Relaxed structures from a DFT study of the reaction WF5* → WF4* + F* (further dissociation; following WF6 → WF5* + F*; the grafted W is bonded to four W of the surface) on bare W(110)

They can include metastable forms and reference structures, such as a clean host or a free molecule. Learned potentials proposed many of the starting structures, and made any amorphous part.

A slab (F6W65), relaxed in r2SCAN+rVV10 with the first 32 atoms held:
71
Lattice="10.9511 0 0 -3.6504 10.3248 0 0 0 22.5" pbc="T T F"
W 0.913 1.291 6
W 3.65 1.291 6
W 6.388 1.291 6
W 9.126 1.291 6
W 0 3.872 6
W 2.738 3.872 6
W 5.475 3.872 6
W 8.213 3.872 6
W -0.913 6.453 6
W 1.825 6.453 6
W 4.563 6.453 6
W 7.301 6.453 6
W -1.825 9.034 6
W 0.913 9.034 6
W 3.65 9.034 6
W 6.388 9.034 6
W 0 0 8.235
W 2.738 0 8.235
W 5.476 0 8.235
W 8.213 0 8.235
W -0.913 2.581 8.235
W 1.825 2.581 8.235
W 4.563 2.581 8.235
W 7.301 2.581 8.235
W -1.825 5.162 8.235
W 0.913 5.162 8.235
W 3.65 5.162 8.235
W 6.388 5.162 8.235
W -2.738 7.744 8.235
W 0 7.744 8.235
W 2.738 7.744 8.235
W 5.475 7.744 8.235
W 0.924 1.276 10.487
W 3.647 1.287 10.473
W 6.376 1.305 10.475
W 9.126 1.294 10.472
W 0.023 3.858 10.486
W 2.749 3.866 10.49
W 5.492 3.907 10.465
W 8.224 3.875 10.471
W -0.903 6.436 10.47
W 1.829 6.447 10.473
W 4.556 6.463 10.488
W 7.305 6.451 10.488
W -1.844 9.008 10.452
W 0.894 9.044 10.482
W 6.37 9.038 10.475
W 3.625 9.051 10.473
W 8.19 0.013 12.626
W -0.899 2.583 12.632
W 4.613 2.633 12.646
W 7.348 2.593 12.615
W 0.94 5.146 12.633
W 9.119 5.156 12.639
W 0.008 7.683 12.616
W 8.205 7.723 12.595
W 2.721 7.779 12.623
W 5.463 7.819 12.624
W 7.251 10.319 12.623
W 5.437 0.032 12.75
W 3.631 5.24 12.665
W 6.431 5.152 12.654
W -0.982 10.234 12.676
W 1.859 2.545 12.751
F 5.075 5.471 14.239
W 3.652 1.286 14.716
F 4.788 2.896 14.827
F 5.275 0.147 14.912
F 2.037 2.438 14.913
F -1.138 10.003 14.872
F 3.659 1.293 16.629

A slab (F6W65), relaxed in r2SCAN+rVV10 with the first 32 atoms held:
71
Lattice="10.9511 0 0 -3.6504 10.3248 0 0 0 22.5" pbc="T T F"
W 0.913 1.291 6
W 3.65 1.291 6
W 6.388 1.291 6
W 9.126 1.291 6
W 0 3.872 6
W 2.738 3.872 6
W 5.475 3.872 6
W 8.213 3.872 6
W -0.913 6.453 6
W 1.825 6.453 6
W 4.563 6.453 6
W 7.301 6.453 6
W -1.825 9.034 6
W 0.913 9.034 6
W 3.65 9.034 6
W 6.388 9.034 6
W 0 0 8.235
W 2.738 0 8.235
W 5.476 0 8.235
W 8.213 0 8.235
W -0.913 2.581 8.235
W 1.825 2.581 8.235
W 4.563 2.581 8.235
W 7.301 2.581 8.235
W -1.825 5.162 8.235
W 0.913 5.162 8.235
W 3.65 5.162 8.235
W 6.388 5.162 8.235
W -2.738 7.744 8.235
W 0 7.744 8.235
W 2.738 7.744 8.235
W 5.475 7.744 8.235
W 0.891 1.262 10.445
W 3.628 1.294 10.478
W 6.368 1.306 10.493
W 9.098 1.297 10.471
W 0.015 3.856 10.473
W 2.736 3.875 10.47
W 5.466 3.883 10.511
W 8.201 3.875 10.491
W -0.887 6.437 10.485
W 1.848 6.443 10.484
W 4.592 6.476 10.453
W 7.316 6.46 10.467
W -1.817 9.022 10.472
W 0.913 9.03 10.475
W 3.644 9.049 10.471
W 6.385 9.037 10.482
W 5.465 0.001 12.631
W 8.184 0.03 12.642
W 9.982 2.581 12.61
W -1.759 5.178 12.604
W -2.723 7.74 12.629
W 0.016 7.739 12.634
W 2.745 7.802 12.618
W 5.502 7.755 12.6
W -0.909 10.262 12.613
W 7.273 10.305 12.596
W 1.746 2.489 12.665
W 4.452 2.563 12.723
W 7.314 2.58 12.698
W 6.427 5.206 12.68
W 3.711 5.256 12.674
W 0.968 5.129 12.755
F 6.775 3.896 14.283
W 2.746 3.856 14.709
F 1.589 2.259 14.858
F 4.362 2.689 14.874
F 1.142 5.019 14.919
F 3.918 5.445 14.857
F 2.771 3.842 16.621

A slab (F6W65), relaxed in r2SCAN+rVV10 with the first 32 atoms held:
71
Lattice="10.9511 0 0 -3.6504 10.3248 0 0 0 22.5" pbc="T T F"
W 0.913 1.291 6
W 3.65 1.291 6
W 6.388 1.291 6
W 9.126 1.291 6
W 0 3.872 6
W 2.738 3.872 6
W 5.475 3.872 6
W 8.213 3.872 6
W -0.913 6.453 6
W 1.825 6.453 6
W 4.563 6.453 6
W 7.301 6.453 6
W -1.825 9.034 6
W 0.913 9.034 6
W 3.65 9.034 6
W 6.388 9.034 6
W 0 0 8.235
W 2.738 0 8.235
W 5.476 0 8.235
W 8.213 0 8.235
W -0.913 2.581 8.235
W 1.825 2.581 8.235
W 4.563 2.581 8.235
W 7.301 2.581 8.235
W -1.825 5.162 8.235
W 0.913 5.162 8.235
W 3.65 5.162 8.235
W 6.388 5.162 8.235
W -2.738 7.744 8.235
W 0 7.744 8.235
W 2.738 7.744 8.235
W 5.475 7.744 8.235
W 0.891 1.263 10.451
W 3.63 1.296 10.485
W 6.364 1.308 10.485
W 9.106 1.297 10.467
W 0.012 3.858 10.478
W 2.735 3.87 10.474
W 5.457 3.887 10.493
W 8.187 3.89 10.488
W -0.886 6.435 10.479
W 1.849 6.442 10.482
W 4.607 6.463 10.465
W 7.324 6.459 10.455
W -1.813 9.025 10.468
W 0.914 9.032 10.476
W 3.644 9.046 10.469
W 6.387 9.038 10.479
W 5.465 0.01 12.635
W 8.197 0.006 12.636
W 7.281 2.558 12.617
W 9.98 2.567 12.611
W -1.8 5.165 12.611
W -2.712 7.741 12.61
W 0.02 7.73 12.627
W 2.739 7.803 12.616
W 5.502 7.772 12.591
W -0.903 10.268 12.619
W 7.281 10.303 12.596
W 1.752 2.488 12.669
W 4.506 2.592 12.741
W 0.957 5.131 12.745
W 3.709 5.253 12.667
W 6.451 5.184 12.851
W 2.738 3.869 14.71
F 6.436 5.066 14.725
F 3.796 5.529 14.837
F 1.586 2.269 14.862
F 4.364 2.737 14.905
F 1.114 5.015 14.898
F 2.742 3.867 16.621

A slab (F6W65), relaxed in r2SCAN+rVV10 with the first 32 atoms held:
71
Lattice="10.9511 0 0 -3.6504 10.3248 0 0 0 22.5" pbc="T T F"
W 0.913 1.291 6
W 3.65 1.291 6
W 6.388 1.291 6
W 9.126 1.291 6
W 0 3.872 6
W 2.738 3.872 6
W 5.476 3.872 6
W 8.213 3.872 6
W -0.913 6.453 6
W 1.825 6.453 6
W 4.563 6.453 6
W 7.301 6.453 6
W -1.825 9.034 6
W 0.913 9.034 6
W 3.65 9.034 6
W 6.388 9.034 6
W 0 0 8.235
W 2.738 0 8.235
W 5.476 0 8.235
W 8.213 0 8.235
W -0.913 2.581 8.235
W 1.825 2.581 8.235
W 4.563 2.581 8.235
W 7.301 2.581 8.235
W -1.825 5.162 8.235
W 0.913 5.162 8.235
W 3.65 5.162 8.235
W 6.388 5.162 8.235
W -2.738 7.744 8.235
W 0 7.744 8.235
W 2.738 7.744 8.235
W 5.476 7.744 8.235
W 0.022 3.9 10.445
W 0.898 1.306 10.472
W 3.663 1.288 10.491
W 6.398 1.279 10.511
W 9.128 1.288 10.469
W 2.765 3.865 10.471
W 5.495 3.856 10.493
W 8.236 3.869 10.477
W 4.569 6.438 10.471
W -0.92 6.466 10.472
W 1.828 6.451 10.482
W 7.3 6.457 10.474
W 0.898 9.027 10.466
W 3.622 9.011 10.453
W 6.365 9.045 10.484
W -1.851 9.05 10.485
W 1.882 2.581 12.609
W 3.679 5.132 12.642
W -1.828 5.225 12.613
W 0.941 5.182 12.596
W 6.399 5.161 12.63
W -0.015 7.747 12.629
W 2.711 7.732 12.601
W 5.468 7.685 12.618
W 8.197 7.747 12.634
W -0.978 10.308 12.604
W 4.55 2.583 12.698
W 7.411 2.6 12.723
W -0.834 2.673 12.664
W 4.502 10.231 12.674
W 1.788 10.282 12.68
W 10.897 0.033 12.754
F 5.087 1.266 14.283
W 9.119 1.307 14.709
F 10.722 0.145 14.92
F 7.501 2.472 14.873
F -0.678 2.905 14.859
F 4.293 10.045 14.856
F 9.094 1.32 16.621

A slab (F6W65), relaxed in r2SCAN+rVV10 with the first 32 atoms held:
71
Lattice="10.9511 0 0 -3.6504 10.3248 0 0 0 22.5" pbc="T T F"
W 0.913 1.291 6
W 3.65 1.291 6
W 6.388 1.291 6
W 9.126 1.291 6
W 0 3.872 6
W 2.738 3.872 6
W 5.476 3.872 6
W 8.213 3.872 6
W -0.913 6.453 6
W 1.825 6.453 6
W 4.563 6.453 6
W 7.301 6.453 6
W -1.825 9.034 6
W 0.913 9.034 6
W 3.65 9.034 6
W 6.388 9.034 6
W 0 0 8.235
W 2.738 0 8.235
W 5.476 0 8.235
W 8.213 0 8.235
W -0.913 2.581 8.235
W 1.825 2.581 8.235
W 4.563 2.581 8.235
W 7.301 2.581 8.235
W -1.825 5.162 8.235
W 0.913 5.162 8.235
W 3.65 5.162 8.235
W 6.388 5.162 8.235
W -2.738 7.744 8.235
W 0 7.744 8.235
W 2.738 7.744 8.235
W 5.476 7.744 8.235
W 0.024 3.903 10.429
W 0.91 1.297 10.469
W 3.664 1.285 10.489
W 6.394 1.289 10.501
W 9.125 1.285 10.459
W 2.759 3.862 10.48
W 5.491 3.859 10.482
W 8.222 3.873 10.473
W -0.92 6.459 10.476
W 1.831 6.46 10.487
W 4.562 6.45 10.491
W 7.295 6.465 10.475
W -1.845 9.04 10.487
W 0.909 9.018 10.468
W 3.636 9.02 10.478
W 6.381 9.043 10.494
W -0.879 2.602 12.603
W 1.832 2.559 12.623
W 0.911 5.145 12.605
W 3.673 5.068 12.627
W -1.825 5.184 12.62
W 6.4 5.155 12.626
W 0.009 7.728 12.631
W 8.18 7.742 12.64
W -0.97 10.298 12.602
W 4.544 10.31 12.628
W 4.539 2.572 12.697
W 7.365 2.631 12.721
W 5.484 7.684 12.675
W 2.694 7.785 12.674
W 1.816 10.286 12.674
W 10.948 0.005 12.751
F 5.133 1.277 14.282
F 4.04 7.514 14.269
W 9.29 1.55 14.762
F 4.473 10.26 14.752
F 7.553 2.482 14.949
F 10.707 0.208 15.009
F -0.821 2.768 15.881

A slab (F6W65), relaxed in r2SCAN+rVV10 with the first 32 atoms held:
71
Lattice="10.9511 0 0 -3.6504 10.3248 0 0 0 22.5" pbc="T T F"
W 0.913 1.291 6
W 3.65 1.291 6
W 6.388 1.291 6
W 9.126 1.291 6
W 0 3.872 6
W 2.738 3.872 6
W 5.476 3.872 6
W 8.213 3.872 6
W -0.913 6.453 6
W 1.825 6.453 6
W 4.563 6.453 6
W 7.301 6.453 6
W -1.825 9.034 6
W 0.913 9.034 6
W 3.65 9.034 6
W 6.388 9.034 6
W 0 0 8.235
W 2.738 0 8.235
W 5.476 0 8.235
W 8.213 0 8.235
W -0.913 2.581 8.235
W 1.825 2.581 8.235
W 4.563 2.581 8.235
W 7.301 2.581 8.235
W -1.825 5.162 8.235
W 0.913 5.162 8.235
W 3.65 5.162 8.235
W 6.388 5.162 8.235
W -2.738 7.744 8.235
W 0 7.744 8.235
W 2.738 7.744 8.235
W 5.476 7.744 8.235
W 0.026 3.903 10.43
W 0.909 1.295 10.467
W 3.666 1.286 10.49
W 6.395 1.288 10.51
W 9.125 1.279 10.464
W 2.764 3.86 10.478
W 5.487 3.857 10.492
W 8.222 3.87 10.474
W 4.567 6.445 10.49
W -0.917 6.459 10.472
W 1.838 6.456 10.491
W 7.302 6.459 10.471
W -1.844 9.042 10.486
W 0.905 9.026 10.461
W 3.632 9.021 10.475
W 6.38 9.04 10.493
W -0.874 2.595 12.604
W 1.842 2.571 12.618
W 0.905 5.141 12.604
W 6.448 5.137 12.628
W -1.816 5.18 12.623
W 0.002 7.724 12.626
W 5.513 7.692 12.641
W 8.185 7.736 12.637
W 2.666 7.779 12.634
W -0.969 10.299 12.601
W 4.537 2.596 12.702
W 7.377 2.62 12.733
W 3.693 5.096 12.673
W 1.818 10.281 12.676
W 4.539 10.279 12.652
W 10.946 0.006 12.755
F 3.901 6.931 14.121
F 5.129 1.285 14.276
W 9.297 1.539 14.766
F 4.484 10.242 14.78
F 10.716 0.195 15.011
F 7.555 2.462 14.961
F -0.808 2.756 15.884

A slab (F6W65), relaxed in r2SCAN+rVV10 with the first 32 atoms held:
71
Lattice="10.9511 0 0 -3.6504 10.3248 0 0 0 22.5" pbc="T T F"
W 0.913 1.291 6
W 3.65 1.291 6
W 6.388 1.291 6
W 9.126 1.291 6
W 0 3.872 6
W 2.738 3.872 6
W 5.476 3.872 6
W 8.213 3.872 6
W -0.913 6.453 6
W 1.825 6.453 6
W 4.563 6.453 6
W 7.301 6.453 6
W -1.825 9.034 6
W 0.913 9.034 6
W 3.65 9.034 6
W 6.388 9.034 6
W 0 0 8.235
W 2.738 0 8.235
W 5.476 0 8.235
W 8.213 0 8.235
W -0.913 2.581 8.235
W 1.825 2.581 8.235
W 4.563 2.581 8.235
W 7.301 2.581 8.235
W -1.825 5.162 8.235
W 0.913 5.162 8.235
W 3.65 5.162 8.235
W 6.388 5.162 8.235
W -2.738 7.744 8.235
W 0 7.744 8.235
W 2.738 7.744 8.235
W 5.476 7.744 8.235
W 0.021 3.911 10.445
W 0.911 1.297 10.458
W 3.665 1.292 10.489
W 6.393 1.288 10.51
W 9.121 1.276 10.462
W 2.751 3.872 10.478
W 5.485 3.864 10.494
W 8.213 3.876 10.482
W 4.567 6.444 10.474
W -0.915 6.453 10.49
W 1.838 6.454 10.485
W 7.305 6.45 10.476
W -1.848 9.045 10.473
W 0.906 9.028 10.473
W 3.634 9.026 10.464
W 6.376 9.046 10.486
W 1.824 2.568 12.616
W 10.047 2.553 12.57
W 3.643 5.133 12.64
W 6.415 5.167 12.635
W 2.723 7.736 12.612
W 5.471 7.702 12.619
W -0.005 7.798 12.602
W 8.205 7.751 12.63
W -0.979 10.321 12.597
W 4.542 2.585 12.704
W 7.356 2.623 12.715
W 0.931 5.138 12.681
W -1.824 5.214 12.679
W 1.819 10.302 12.684
W 4.516 10.262 12.665
W 7.301 10.319 12.751
F 5.065 1.257 14.304
F -0.423 5.236 14.296
W 9.31 1.566 14.766
F 4.489 10.276 14.784
F 10.72 0.216 15.006
F 7.567 2.478 14.951
F -0.791 2.812 15.839

A slab (F6W65), relaxed in r2SCAN+rVV10 with the first 32 atoms held:
71
Lattice="10.9511 0 0 -3.6504 10.3248 0 0 0 22.5" pbc="T T F"
W 0.913 1.291 6
W 3.65 1.291 6
W 6.388 1.291 6
W 9.126 1.291 6
W 0 3.872 6
W 2.738 3.872 6
W 5.476 3.872 6
W 8.213 3.872 6
W -0.913 6.453 6
W 1.825 6.453 6
W 4.563 6.453 6
W 7.301 6.453 6
W -1.825 9.034 6
W 0.913 9.034 6
W 3.65 9.034 6
W 6.388 9.034 6
W 0 0 8.235
W 2.738 0 8.235
W 5.476 0 8.235
W 8.213 0 8.235
W -0.913 2.581 8.235
W 1.825 2.581 8.235
W 4.563 2.581 8.235
W 7.301 2.581 8.235
W -1.825 5.162 8.235
W 0.913 5.162 8.235
W 3.65 5.162 8.235
W 6.388 5.162 8.235
W -2.738 7.744 8.235
W 0 7.744 8.235
W 2.738 7.744 8.235
W 5.476 7.744 8.235
W 0.034 3.898 10.427
W 0.917 1.291 10.492
W 3.655 1.29 10.523
W 6.393 1.289 10.501
W 9.121 1.282 10.455
W 2.758 3.864 10.487
W 5.493 3.868 10.481
W 8.227 3.872 10.475
W 4.563 6.448 10.474
W -0.916 6.456 10.475
W 1.831 6.46 10.481
W 7.3 6.455 10.474
W -1.845 9.035 10.48
W 0.893 9.035 10.485
W 3.628 9.027 10.46
W 6.37 9.04 10.478
W -0.87 2.595 12.599
W 0.932 5.143 12.613
W 3.672 5.144 12.639
W -1.81 5.182 12.621
W 6.399 5.177 12.627
W -0.029 7.746 12.638
W 2.705 7.74 12.615
W 5.464 7.701 12.617
W 8.198 7.735 12.627
W 1.793 2.597 12.681
W 4.63 2.637 12.691
W 7.366 2.623 12.716
W -0.972 10.263 12.682
W 1.825 10.299 12.679
W 4.506 10.28 12.659
W 7.239 10.286 12.711
F 2.394 1.313 14.258
F 4.981 1.281 14.271
W 9.323 1.56 14.757
F 4.495 10.278 14.782
F 10.749 0.208 14.961
F 7.579 2.476 14.956
F -0.77 2.758 15.883
